Relaxed structures from a DFT study of Sc in place of Ga paired with Sc in place of Ga at the 180° domain wall on (21-30) in wurtzite GaN

They can include metastable forms and reference structures, such as a clean host or a free molecule. Learned potentials proposed many of the starting structures, and made any amorphous part.

The defect with the wall at one place (Ga106N108Sc2), relaxed in r2SCAN+rVV10:
216
Lattice="10.3488 0 0 0 8.4054 0 -0.0001 2.9988 28.1843" pbc="T T T"
N 2.783 0.244 0.393
N 7.955 0.244 0.393
Ga 4.758 0.26 0.4
Ga 9.93 0.26 0.401
N 0.195 2.029 0.743
Ga 2.17 2.011 0.746
N 5.368 2.03 0.743
Ga 7.343 2.012 0.745
N 2.778 5.657 1.441
N 7.951 5.657 1.441
Ga 4.756 5.661 1.452
Ga 9.93 5.661 1.45
Ga 2.148 7.442 1.745
Ga 7.321 7.442 1.746
N 0.21 7.45 1.754
N 5.383 7.45 1.758
Ga 4.733 2.649 2.447
Ga 9.907 2.649 2.444
N 2.792 2.651 2.453
N 7.966 2.651 2.453
N 0.206 4.439 2.795
Ga 2.148 4.446 2.789
N 5.38 4.441 2.8
Ga 7.322 4.446 2.79
N 2.787 8.053 3.481
Ga 4.733 8.055 3.49
N 7.96 8.053 3.483
Ga 9.907 8.056 3.482
N 0.2 1.446 3.828
Ga 2.148 1.444 3.833
N 5.374 1.447 3.834
Ga 7.322 1.444 3.834
N 2.787 5.046 4.524
Ga 4.733 5.047 4.53
N 7.961 5.046 4.525
Ga 9.908 5.046 4.522
N 0.201 6.846 4.849
Ga 2.15 6.848 4.861
N 5.374 6.848 4.866
Ga 7.322 6.848 4.863
N 2.787 2.047 5.563
Ga 4.735 2.046 5.564
N 7.961 2.046 5.564
Ga 9.91 2.045 5.557
N 0.201 3.843 5.898
Ga 2.149 3.847 5.907
N 5.374 3.846 5.911
Ga 7.322 3.847 5.908
Ga 4.736 7.449 6.597
N 7.959 7.45 6.595
N 2.789 7.45 6.592
Ga 9.907 7.45 6.572
N 0.2 0.837 6.934
Ga 2.149 0.842 6.943
N 5.373 0.844 6.948
Ga 7.321 0.843 6.946
N 2.786 4.448 7.639
Ga 4.734 4.447 7.641
N 7.962 4.447 7.639
Ga 9.911 4.444 7.626
N 0.2 6.249 7.94
N 5.375 6.248 7.982
Ga 7.322 6.248 7.979
Ga 2.148 6.251 7.973
N 2.787 1.443 8.675
Ga 4.735 1.444 8.68
N 7.96 1.442 8.678
Ga 9.908 1.433 8.663
N 0.2 3.225 8.993
Ga 2.147 3.242 9.018
N 5.374 3.245 9.024
Ga 7.322 3.244 9.021
N 7.957 6.848 9.714
N 2.795 6.86 9.699
Ga 4.736 6.856 9.71
Ga 9.909 6.85 9.659
N 0.195 8.644 10.058
Ga 2.147 8.651 10.063
N 5.376 8.653 10.069
Ga 7.323 8.65 10.067
Ga 9.911 3.835 10.713
N 2.792 3.838 10.752
Ga 4.735 3.842 10.757
N 7.958 3.849 10.754
N 0.239 5.616 10.958
Ga 2.168 5.644 11.067
N 5.35 5.649 11.1
Ga 7.296 5.646 11.098
N 7.957 9.249 11.805
N 2.79 9.26 11.792
Ga 4.735 9.259 11.801
Ga 9.911 9.274 11.79
Ga 7.321 2.65 12.142
N 0.194 2.659 12.117
Ga 2.141 2.65 12.138
N 5.376 2.653 12.149
N 7.866 6.244 12.846
N 2.764 6.261 12.828
Ga 4.728 6.259 12.838
Sc 9.938 6.264 12.789
Ga 2.162 8.083 13.197
N 5.349 8.063 13.199
Ga 7.294 8.055 13.192
N 0.231 8.17 13.225
N 2.8 3.234 13.876
Ga 4.735 3.238 13.89
Ga 9.906 3.221 13.868
N 7.956 3.251 13.881
N 0.262 4.96 14.185
Ga 2.177 5.027 14.219
N 5.336 5.047 14.241
Ga 7.285 5.041 14.25
N 7.957 8.647 14.932
N 2.803 8.666 14.938
Ga 4.735 8.668 14.948
Ga 9.901 8.712 14.96
Ga 2.154 2.046 15.247
Ga 7.339 2.037 15.245
N 5.365 2.047 15.256
N 0.176 2.079 15.276
N 7.915 5.643 15.969
N 2.72 5.667 15.968
Ga 4.732 5.684 15.959
Sc 10.022 5.653 16.006
Ga 7.335 7.428 16.3
Ga 2.178 7.48 16.313
N 5.351 7.454 16.308
N 0.212 7.578 16.341
Ga 0.259 2.626 17.14
N 2.233 2.635 17.102
N 7.406 2.635 17.095
Ga 5.431 2.665 17.099
N 4.806 4.436 17.445
Ga 2.833 4.41 17.462
Ga 8.017 4.401 17.465
N 9.981 4.353 17.575
N 7.41 8.05 18.142
Ga 0.282 8.078 18.196
N 2.262 8.056 18.168
Ga 5.431 8.061 18.156
Ga 2.877 9.846 18.467
Ga 8.041 9.836 18.458
N 9.977 9.841 18.509
N 4.814 9.856 18.466
Ga 0.285 5.031 19.224
N 2.227 5.047 19.178
Ga 5.455 5.049 19.154
N 7.395 5.048 19.169
Ga 2.876 6.842 19.515
N 4.817 6.841 19.512
Ga 8.043 6.845 19.5
N 9.989 6.835 19.524
N 7.406 10.449 20.198
Ga 0.281 10.457 20.229
N 2.231 10.452 20.204
Ga 5.461 10.454 20.204
N 4.819 3.847 20.546
Ga 2.874 3.841 20.558
Ga 8.042 3.841 20.554
N 9.988 3.838 20.6
N 2.231 7.445 21.247
Ga 5.461 7.447 21.244
N 7.408 7.445 21.239
Ga 0.283 7.445 21.257
Ga 2.868 9.247 21.586
N 4.819 9.247 21.582
Ga 8.043 9.247 21.584
N 9.992 9.243 21.599
Ga 0.284 4.444 22.311
N 2.233 4.446 22.286
Ga 5.456 4.445 22.279
N 7.403 4.446 22.282
Ga 2.871 6.246 22.629
N 4.819 6.245 22.624
Ga 8.044 6.245 22.625
N 9.992 6.245 22.636
Ga 0.281 9.847 23.33
N 2.231 9.848 23.32
Ga 5.455 9.847 23.319
N 7.405 9.848 23.318
Ga 2.873 3.242 23.662
N 4.819 3.243 23.661
Ga 8.045 3.243 23.66
N 9.991 3.239 23.68
Ga 0.283 6.849 24.362
N 2.231 6.844 24.359
Ga 5.458 6.848 24.354
N 7.405 6.844 24.356
Ga 2.873 8.642 24.698
N 4.819 8.645 24.701
Ga 8.046 8.642 24.697
N 9.992 8.644 24.709
Ga 0.283 3.843 25.408
N 2.226 3.85 25.391
Ga 5.457 3.844 25.397
N 7.399 3.85 25.39
Ga 2.873 5.641 25.744
N 4.813 5.64 25.735
Ga 8.046 5.641 25.742
N 9.987 5.639 25.74
N 2.221 9.246 26.43
N 7.395 9.246 26.429
Ga 0.283 9.254 26.445
Ga 5.457 9.254 26.44
Ga 2.85 11.034 26.737
N 4.829 11.039 26.747
Ga 8.022 11.035 26.737
N 10.001 11.037 26.752
Ga 0.261 6.279 27.446
N 2.237 6.261 27.447
Ga 5.435 6.279 27.443
N 7.41 6.261 27.446
Ga 2.848 8.031 27.788
N 4.823 8.048 27.794
Ga 8.022 8.031 27.788
N 9.996 8.046 27.796

The defect with the wall at one place (Ga106N108Sc2), relaxed in r2SCAN+rVV10:
216
Lattice="10.3488 0 0 0 8.4054 0 -0.0001 2.9988 28.1843" pbc="T T T"
N 2.785 0.244 0.394
N 7.957 0.244 0.393
Ga 4.759 0.26 0.401
Ga 9.932 0.26 0.4
N 0.196 2.029 0.741
Ga 2.171 2.012 0.745
N 5.37 2.03 0.743
Ga 7.345 2.012 0.744
N 2.779 5.657 1.442
N 7.952 5.657 1.441
Ga 4.757 5.661 1.453
Ga 9.932 5.661 1.45
Ga 2.149 7.442 1.746
Ga 7.322 7.442 1.746
N 0.211 7.45 1.754
N 5.385 7.45 1.759
Ga 4.734 2.649 2.447
Ga 9.908 2.649 2.444
N 2.793 2.651 2.453
N 7.967 2.651 2.452
N 0.207 4.439 2.795
Ga 2.149 4.446 2.79
N 5.381 4.44 2.801
Ga 7.323 4.446 2.79
N 2.788 8.053 3.482
Ga 4.733 8.055 3.491
N 7.961 8.052 3.483
Ga 9.907 8.056 3.482
N 0.201 1.446 3.828
Ga 2.148 1.443 3.833
N 5.375 1.447 3.834
Ga 7.322 1.443 3.834
N 2.788 5.046 4.526
Ga 4.734 5.046 4.531
N 7.961 5.046 4.526
Ga 9.908 5.046 4.523
N 0.201 6.846 4.851
Ga 2.15 6.848 4.862
N 5.374 6.847 4.867
Ga 7.323 6.848 4.863
N 2.787 2.047 5.563
Ga 4.735 2.046 5.564
N 7.961 2.046 5.563
Ga 9.909 2.045 5.557
N 0.201 3.843 5.9
Ga 2.148 3.846 5.908
N 5.374 3.845 5.912
Ga 7.322 3.846 5.909
N 2.788 7.449 6.593
Ga 4.735 7.449 6.598
N 7.959 7.449 6.595
Ga 9.907 7.45 6.574
N 0.2 0.838 6.934
Ga 2.148 0.842 6.944
N 5.373 0.843 6.948
Ga 7.32 0.843 6.945
N 2.785 4.447 7.641
Ga 4.734 4.447 7.643
N 7.961 4.446 7.64
Ga 9.91 4.444 7.628
N 0.199 6.249 7.943
Ga 2.147 6.25 7.975
N 5.374 6.248 7.983
Ga 7.321 6.247 7.98
N 2.786 1.443 8.675
Ga 4.734 1.444 8.679
N 7.959 1.443 8.677
Ga 9.907 1.434 8.663
N 0.199 3.225 8.996
Ga 2.146 3.242 9.021
N 5.373 3.244 9.026
Ga 7.32 3.244 9.023
N 7.956 6.848 9.714
Ga 9.908 6.85 9.664
N 2.793 6.858 9.702
Ga 4.735 6.855 9.711
N 0.194 8.646 10.058
Ga 7.322 8.65 10.065
Ga 2.145 8.651 10.062
N 5.375 8.652 10.067
Ga 9.908 3.836 10.716
N 2.791 3.837 10.755
Ga 4.734 3.841 10.759
N 7.955 3.848 10.756
N 0.236 5.616 10.966
Ga 2.166 5.642 11.071
N 5.348 5.649 11.103
Ga 7.295 5.647 11.097
N 7.955 9.25 11.8
N 2.788 9.259 11.789
Ga 4.732 9.257 11.797
Ga 9.907 9.276 11.787
Ga 2.141 2.649 12.144
Ga 7.322 2.648 12.147
N 0.192 2.661 12.123
N 5.375 2.649 12.15
N 7.87 6.247 12.845
N 2.755 6.259 12.835
Ga 4.721 6.255 12.843
Sc 9.944 6.259 12.803
Ga 2.16 8.086 13.196
N 5.348 8.062 13.196
Ga 7.294 8.059 13.189
N 0.228 8.173 13.218
N 2.79 3.223 13.882
Ga 4.73 3.236 13.885
N 7.951 3.244 13.886
Ga 9.906 3.221 13.873
N 0.256 4.965 14.22
Ga 2.177 5.023 14.23
N 5.32 5.045 14.242
Ga 7.268 5.038 14.229
N 2.797 8.668 14.934
Ga 4.73 8.661 14.94
N 7.954 8.655 14.926
Ga 9.904 8.7 14.951
Ga 2.135 2.05 15.29
N 5.381 2.048 15.28
Ga 7.319 2.046 15.287
N 0.194 2.073 15.299
N 2.762 5.647 15.992
N 7.875 5.638 15.972
Sc 9.939 5.639 16.033
Ga 4.716 5.657 15.997
Ga 7.312 7.441 16.28
Ga 2.182 7.467 16.299
N 5.333 7.45 16.302
N 0.213 7.552 16.324
Ga 9.932 2.648 17.032
N 2.786 2.65 16.998
Ga 4.756 2.672 16.995
N 7.948 2.651 17.003
Ga 7.312 4.418 17.347
Ga 2.186 4.415 17.382
N 5.338 4.448 17.362
N 0.225 4.363 17.477
N 7.403 8.037 18.13
Ga 5.428 8.063 18.147
N 2.255 8.048 18.155
Ga 0.282 8.082 18.174
Ga 2.856 9.821 18.499
N 4.831 9.839 18.491
Ga 8.009 9.806 18.495
N 9.981 9.824 18.524
N 7.412 5.047 19.186
N 2.269 5.062 19.214
Ga 5.43 5.058 19.206
Ga 0.291 5.043 19.263
Ga 2.885 6.846 19.512
Ga 8.047 6.833 19.489
N 9.991 6.84 19.513
N 4.819 6.852 19.514
Ga 0.283 10.456 20.214
N 2.227 10.457 20.208
Ga 5.462 10.452 20.201
N 7.401 10.451 20.207
Ga 8.044 3.843 20.543
Ga 2.88 3.843 20.559
N 4.82 3.837 20.559
N 9.985 3.833 20.592
N 7.413 7.446 21.232
N 2.233 7.452 21.245
Ga 5.467 7.454 21.246
Ga 0.286 7.452 21.25
Ga 2.872 9.248 21.591
Ga 8.049 9.244 21.588
N 9.996 9.248 21.597
N 4.82 9.25 21.588
Ga 0.287 4.443 22.308
N 2.234 4.445 22.289
Ga 5.463 4.445 22.288
N 7.408 4.444 22.28
Ga 2.872 6.247 22.625
N 4.822 6.246 22.622
Ga 8.046 6.245 22.619
N 9.995 6.245 22.629
Ga 0.283 9.847 23.328
Ga 5.458 9.848 23.321
N 7.407 9.848 23.319
N 2.233 9.851 23.323
Ga 2.875 3.244 23.665
N 4.821 3.244 23.666
Ga 8.047 3.243 23.659
N 9.993 3.24 23.678
Ga 0.285 6.849 24.358
N 2.233 6.845 24.357
Ga 5.46 6.848 24.353
N 7.407 6.844 24.352
Ga 2.874 8.642 24.698
N 4.821 8.645 24.703
Ga 8.048 8.641 24.696
N 9.994 8.644 24.708
Ga 0.285 3.844 25.407
Ga 5.46 3.845 25.4
N 2.227 3.851 25.394
N 7.401 3.85 25.39
Ga 2.874 5.643 25.743
N 4.815 5.641 25.735
Ga 8.048 5.642 25.74
N 9.989 5.64 25.737
N 2.223 9.246 26.431
N 7.397 9.245 26.429
Ga 0.285 9.254 26.444
Ga 5.459 9.254 26.442
Ga 2.851 11.034 26.738
N 4.83 11.039 26.748
Ga 8.024 11.034 26.736
N 10.003 11.037 26.751
Ga 0.262 6.279 27.444
N 2.238 6.262 27.446
Ga 5.437 6.28 27.443
N 7.412 6.261 27.444
Ga 2.85 8.031 27.789
N 4.824 8.048 27.796
Ga 8.023 8.031 27.787
N 9.998 8.047 27.795
